Relaxed surfaces of TiO (P-62m)

Miller indices refer to the conventional cell with roughly a = 4.9 Å, c = 2.9 Å. A slab's termination, or an adsorbate's site, needn't be the most stable one. Unless it was free, the lattice is the bulk crystal's, which may come from another functional.

A (10-11) slab (15 O and 15 Ti atoms), relaxed in PBEsol:
30
Lattice="4.9569 0 0 2.4784 5.1458 0 0 0 26.0378" pbc="T T F"
O 4.031 3.08 7.453
Ti 4.898 4.681 7.977
O 1.947 1.548 8.255
Ti 4.974 1.668 8.323
Ti 2.472 3.489 8.66
O 3.996 0.193 9.206
O 3.974 4.539 9.743
Ti 2.475 1.159 10.243
O 1.96 3.139 10.657
Ti 4.963 3.134 10.66
Ti 2.473 5.112 11.04
O 3.977 1.718 11.586
O 1.498 0.957 12.084
Ti 2.478 2.719 12.623
Ti 4.955 4.694 13.019
O 6.908 4.694 13.019
Ti 4.956 1.523 13.414
O 3.977 3.285 13.954
O 1.499 2.524 14.452
Ti 2.473 4.276 14.998
Ti 2.485 1.109 15.377
O 4.438 1.104 15.381
Ti 4.953 3.083 15.795
O 3.974 4.849 16.295
O 6.474 4.049 16.832
Ti 4.95 0.753 17.378
Ti 2.495 2.574 17.715
O 4.426 2.694 17.783
Ti 4.898 4.707 18.06
O 1.553 1.162 18.585

A (11-20) slab (15 O and 15 Ti atoms), relaxed in PBEsol with the first 11 atoms held:
30
Lattice="2.8375 0 0 0 8.5856 0 0 0 25.5924" pbc="T T F"
Ti 0 0 10.807
Ti 1.419 2.862 10.807
Ti 1.419 5.724 10.807
O 0 2.598 12.307
O 0 5.988 12.307
O 0 0 12.764
Ti 1.419 1.431 13.285
Ti 0 4.293 13.285
Ti 1.419 7.155 13.285
O 0 1.695 14.785
O 0 6.891 14.785
O 0 2.615 7.465
O 0 5.97 7.465
O 0 0 7.813
Ti 1.419 1.466 8.289
Ti 0 4.293 8.325
Ti 1.419 7.119 8.289
O 0 1.69 9.847
O 0 6.896 9.847
O 0 4.293 10.286
O 0 4.293 15.224
Ti 1.419 2.869 15.749
Ti 1.419 5.716 15.749
Ti 0 0 15.833
O 0 2.655 17.246
O 0 5.931 17.246
Ti 1.419 1.406 18.071
Ti 1.419 7.18 18.071
O 0 0 18.291
Ti 0 4.293 18.269

A (21-30) slab (21 O and 21 Ti atoms), relaxed in PBEsol with the first 15 atoms held:
42
Lattice="2.8375 0 0 0 13.1147 0 0 0 25.7583" pbc="T T F"
Ti 1.419 11.241 10.837
O 0 3.771 11.278
Ti 1.419 8.431 11.377
Ti 0 5.621 11.918
O 0 1.307 12.218
O 0 11.784 12.26
Ti 1.419 2.81 12.459
O 0 8.455 12.9
Ti 1.419 0 13
Ti 0 10.304 13.541
O 0 5.99 13.84
O 0 3.353 13.882
Ti 1.419 7.494 14.082
O 0 0.024 14.523
Ti 1.419 4.684 14.622
O 0 0.287 7.367
O 0 10.766 7.496
Ti 1.419 1.625 7.732
O 0 7.537 8.121
Ti 1.419 12.012 8.124
Ti 0 9.321 8.693
O 0 2.494 8.888
O 0 5.079 8.961
Ti 1.419 6.605 9.176
O 0 12.201 9.677
Ti 1.419 3.81 9.757
Ti 0 0.965 10.266
O 0 9.736 10.605
O 0 7.104 10.655
Ti 0 1.886 15.233
O 0 10.639 15.447
O 0 8.009 15.528
Ti 1.419 12.143 15.673
O 0 4.76 16.138
Ti 1.419 9.343 16.311
Ti 0 6.557 16.816
O 0 12.648 17.092
Ti 1.419 3.668 17.168
O 0 2.321 17.633
Ti 1.419 0.903 17.691
O 0 9.378 17.739
Ti 0 11.155 18.295

A (11-22) slab (27 O and 27 Ti atoms), relaxed in PBEsol with the first 24 atoms held:
54
Lattice="5.7116 0 0 0 8.5856 0 0 0 26.0088" pbc="T T F"
O 3.669 1.695 11.044
O 3.669 6.891 11.044
O 3.272 4.293 11.271
Ti 2.819 0 11.53
Ti 5.675 1.431 11.53
Ti 5.675 7.155 11.53
O 1.518 2.598 12.275
O 1.518 5.988 12.275
O 1.121 0 12.502
Ti 3.524 2.862 12.761
Ti 0.668 4.293 12.761
Ti 3.524 5.724 12.761
O 5.078 1.695 13.506
O 5.078 6.891 13.506
O 4.681 4.293 13.734
Ti 4.229 0 13.993
Ti 1.373 1.431 13.993
Ti 1.373 7.155 13.993
O 2.927 2.598 14.738
O 2.927 5.988 14.738
O 2.531 0 14.965
Ti 4.934 2.862 15.224
Ti 2.078 4.293 15.224
Ti 4.934 5.724 15.224
O 4.552 2.652 7.454
O 4.552 5.934 7.454
Ti 0.66 2.892 7.946
Ti 3.722 4.293 7.914
Ti 0.66 5.693 7.946
O 2.24 1.699 8.541
O 2.24 6.887 8.541
O 1.969 4.293 8.824
Ti 4.217 1.47 9.04
Ti 4.217 7.115 9.04
Ti 1.441 0 9.069
O 0.118 2.602 9.849
O 0.118 5.984 9.849
O 5.423 0 10.012
Ti 2.13 2.847 10.291
Ti 4.992 4.293 10.331
Ti 2.13 5.739 10.291
O 0.755 1.671 15.967
O 0.755 6.914 15.967
O 0.379 4.293 16.135
Ti 5.55 0 16.403
Ti 2.847 1.447 16.476
Ti 2.847 7.138 16.476
O 4.343 2.63 17.227
O 4.343 5.955 17.227
O 3.895 0 17.301
Ti 0.639 2.977 17.618
Ti 3.404 4.293 17.638
Ti 0.639 5.608 17.618
O 1.71 4.293 18.571

A (11-21) slab (18 O and 18 Ti atoms), relaxed in PBEsol with the first 12 atoms held:
36
Lattice="5.7116 0 0 -0.7413 5.6633 0 0 0 24.9666" pbc="T T F"
Ti 2.115 0.24 11.083
Ti -0.036 2.128 11.083
O 4.121 0.757 11.28
O 0.216 4.184 11.28
O 1.97 2.245 11.624
Ti 4.229 4.819 12.017
Ti 3.524 1.846 12.95
Ti 1.373 3.734 12.95
O 2.367 0.127 13.146
O -0.181 2.363 13.146
O 3.38 3.851 13.491
Ti 0.668 0.762 13.883
O 3.168 0.986 7.491
Ti 4.216 2.715 7.511
O 0.566 3.269 7.491
Ti 2.145 4.532 7.511
O 4.105 4.677 7.901
Ti 1.495 1.703 8.234
Ti 4.275 0.516 9.2
Ti -0.044 4.306 9.2
O 4.532 2.581 9.454
O 1.971 4.828 9.454
O 0.589 0.671 9.674
Ti 2.818 3.211 10.15
Ti 4.93 3.452 14.829
Ti 2.783 5.336 14.829
O 3.739 1.741 15.01
O 1.241 3.933 15.01
O 4.789 5.457 15.337
Ti 2.061 2.349 15.849
Ti 4.983 1.333 16.615
Ti 0.675 5.114 16.615
O 5.183 3.351 16.871
O 2.65 5.574 16.871
O 1.125 1.282 17.179
Ti 3.504 3.992 17.438

A (31-40) slab (27 O and 27 Ti atoms), relaxed in PBEsol with the first 21 atoms held:
54
Lattice="2.8375 0 0 0 17.8723 0 0 0 25.1226" pbc="T T F"
Ti 1.419 8.936 10.629
O 0 14.978 10.922
O 0 4.287 10.953
Ti 1.419 16.498 11.026
O 0 12.355 11.203
Ti 0 6.187 11.423
Ti 1.419 13.748 11.82
O 0 1.918 12.112
O 0 9.099 12.143
Ti 1.419 3.437 12.216
O 0 17.167 12.394
Ti 0 10.998 12.613
Ti 1.419 0.687 13.01
O 0 6.729 13.303
O 0 13.91 13.334
Ti 1.419 8.249 13.407
O 0 4.107 13.584
Ti 0 15.81 13.804
Ti 1.419 5.499 14.201
O 0 0.85 14.524
O 0 11.541 14.494
O 0 0.461 7.371
O 0 7.757 7.476
Ti 1.419 1.827 7.614
O 0 15.72 7.739
Ti 0 9.543 7.908
Ti 1.419 17.019 8.257
O 0 5.381 8.525
Ti 1.419 6.899 8.625
O 0 12.543 8.602
O 0 2.792 8.694
Ti 0 14.385 9.053
Ti 1.419 4.176 9.438
O 0 10.178 9.716
Ti 1.419 11.755 9.761
O 0 17.348 9.782
O 0 7.547 10.037
Ti 0 1.398 10.202
Ti 1.419 13.029 14.566
O 0 8.913 14.793
Ti 0 2.766 15.044
Ti 1.419 10.311 15.46
O 0 5.746 15.693
Ti 1.419 0.022 15.788
O 0 16.337 15.794
O 0 13.678 15.914
Ti 0 7.591 16.214
Ti 1.419 15.018 16.425
Ti 1.419 4.765 16.838
O 0 10.479 16.881
O 0 0.66 17.192
Ti 0 12.304 17.267
O 0 3.471 17.387
Ti 1.419 2.07 17.486

A (21-31) slab (24 O and 24 Ti atoms), relaxed in PBEsol with the first 18 atoms held:
48
Lattice="5.7116 0 0 0.6684 7.5053 0 0 0 25.7334" pbc="T T F"
O 2.367 1.797 10.785
Ti 2.783 7.262 11.106
Ti 0.668 2.595 11.341
O 4.121 0.004 11.601
Ti 4.934 5.433 11.576
O 1.229 5.983 11.637
O 3.777 3.817 12.193
Ti 3.524 1.776 12.515
Ti 2.078 4.615 12.749
O 1.97 0.498 13.046
O 5.531 2.024 13.009
Ti 6.344 7.453 12.984
O 5.186 5.837 13.602
Ti 4.934 3.796 13.923
Ti 3.488 6.635 14.158
Ti 1.373 1.968 14.393
O 1.229 4.044 14.418
O 3.38 2.518 14.454
O 0.619 1.495 7.47
O 3.297 7.275 7.462
Ti 1.37 6.989 7.554
O 5.962 5.326 7.871
Ti 5.756 3.116 8.364
Ti 4.299 6.118 8.55
Ti 2.178 1.38 8.729
O 4.124 2.016 8.817
O 1.961 3.454 8.767
O 1.631 7.329 9.458
Ti 1.345 5.237 9.686
Ti 4.946 0.609 9.927
O 3.386 5.491 10.149
Ti 3.502 3.415 10.156
O 5.518 3.968 10.229
O 0.177 0.37 15.021
Ti 0.637 5.827 15.329
Ti 4.2 1.153 15.632
Ti 2.783 3.995 15.786
O 4.797 4.554 15.832
O 2.63 6.064 15.823
O 1.62 2.359 16.421
Ti 1.346 0.325 16.735
Ti 5.677 3.232 16.951
Ti 4.236 6.043 17.141
O 6.2 6.537 17.282
O 3.264 0.512 17.368
O 3.083 4.356 17.805
Ti 2.98 2.346 17.926
Ti 1.357 5.101 18.177
